Relaxed crystal structures

TmScS3 (R32), relaxed in r2SCAN:
{"group": "R32", "cell": {"a": 6.616, "c": 17.94}, "sites": [["Tm", "6c", 0, 0, 0.0986], ["Sc", "6c", 0, 0, 0.4024], ["S", "9d", 0.3157, 0, 0], ["S", "9e", 0.7043, 0, 0.5]]}

Tm2SeS2 (C2), relaxed in r2SCAN:
{"group": "C2", "cell": {"a": 13.065, "b": 6.867, "c": 7.283, "beta": 129.52}, "sites": [["Tm", "4c", 0.0897, 0.0073, 0.8905], ["Tm", "4c", 0.3964, 0, 0.5972], ["S", "2a", 0, 0.3054, 0], ["S", "4c", 0.1516, 0.8505, 0.304], ["S", "2b", 0, 0.2045, 0.5], ["Se", "4c", 0.3455, 0.1533, 0.1869]]}

Tm2S3 (R-3), relaxed in r2SCAN:
{"group": "R-3", "cell": {"a": 6.754, "c": 19.035}, "sites": [["Tm", "3a", 0, 0, 0], ["Tm", "3b", 0, 0, 0.5], ["Tm", "6c", 0, 0, 0.3139], ["S", "18f", 0.349, 0.9825, 0.2568]]}

Tm2S3 (P6322), relaxed in r2SCAN:
{"group": "P6_322", "cell": {"a": 6.571, "c": 6.441}, "sites": [["Tm", "2b", 0, 0, 0.25], ["Tm", "2c", "1/3", "2/3", 0.25], ["S", "6g", 0.3254, 0, 0]]}

Tm3AlS6 (R-3), relaxed in r2SCAN:
{"group": "R-3", "cell": {"a": 6.526, "c": 18.642}, "sites": [["Al", "3a", 0, 0, 0], ["Tm", "3b", 0, 0, 0.5], ["Tm", "6c", 0, 0, 0.3102], ["S", "18f", 0.3793, 0.0056, 0.2586]]}

Tm3ScS6 (R-3), relaxed in r2SCAN:
{"group": "R-3", "cell": {"a": 6.646, "c": 18.941}, "sites": [["Sc", "3a", 0, 0, 0], ["Tm", "3b", 0, 0, 0.5], ["Tm", "6c", 0, 0, 0.3132], ["S", "18f", 0.3604, -0.0079, 0.2572]]}

Tm3ScS6 (R3), relaxed in r2SCAN:
{"group": "R3", "cell": {"a": 6.658, "c": 19.057}, "sites": [["Tm", "3a", 0, 0, 0], ["Tm", "3a", 0, 0, 0.4963], ["Tm", "3a", 0, 0, 0.3112], ["Sc", "3a", 0, 0, 0.6776], ["S", "9b", 0.352, 0.9822, 0.2542], ["S", "9b", 0.6693, 0.0205, 0.7395]]}

Tm2SeS2 (P1), relaxed in r2SCAN:
{"group": "P1", "cell": {"a": 7.473, "b": 7.638, "c": 7.557, "alpha": 53.47, "beta": 54.22, "gamma": 53.64}, "sites": [["Tm", "1a", 0.002, 0.002, 0.002], ["Tm", "1a", 0.5082, 0.4792, 0.4984], ["Tm", "1a", 0.3064, 0.3121, 0.3204], ["Tm", "1a", 0.6854, 0.6768, 0.685], ["Se", "1a", 0.5965, 0.8907, 0.2595], ["Se", "1a", 0.2532, 0.6045, 0.8887], ["S", "1a", 0.8872, 0.2739, 0.6114], ["S", "1a", 0.4028, 0.0958, 0.7219], ["S", "1a", 0.7225, 0.3867, 0.1099], ["S", "1a", 0.1094, 0.7118, 0.3964]]}

Tm4SeS5 (P1), relaxed in r2SCAN:
{"group": "P1", "cell": {"a": 7.502, "b": 7.583, "c": 7.422, "alpha": 53.96, "beta": 54.13, "gamma": 53.41}, "sites": [["Tm", "1a", 0.002, 0.002, 0.002], ["Tm", "1a", 0.4957, 0.4856, 0.5149], ["Tm", "1a", 0.3069, 0.3209, 0.3156], ["Tm", "1a", 0.6826, 0.6819, 0.6913], ["Se", "1a", 0.5985, 0.8923, 0.2572], ["S", "1a", 0.2723, 0.6123, 0.8896], ["S", "1a", 0.8899, 0.2778, 0.6067], ["S", "1a", 0.3944, 0.1039, 0.7299], ["S", "1a", 0.7201, 0.3883, 0.1179], ["S", "1a", 0.1034, 0.7195, 0.4048]]}

Tm3AlS6 (R3), relaxed in r2SCAN:
{"group": "R3", "cell": {"a": 6.552, "c": 18.924}, "sites": [["Tm", "3a", 0, 0, 0], ["Tm", "3a", 0, 0, 0.49], ["Tm", "3a", 0, 0, 0.304], ["Al", "3a", 0, 0, 0.6671], ["S", "9b", 0.3592, 0.9796, 0.2506], ["S", "9b", 0.6951, 0.027, 0.7324]]}

TmLuS3 (R3), relaxed in r2SCAN:
{"group": "R3", "cell": {"a": 6.725, "c": 19.06}, "sites": [["Lu", "3a", 0, 0, 0], ["Tm", "3a", 0, 0, 0.4995], ["Tm", "3a", 0, 0, 0.3137], ["Lu", "3a", 0, 0, 0.6846], ["S", "9b", 0.3503, 0.984, 0.2563], ["S", "9b", 0.6522, 0.0165, 0.7428]]}
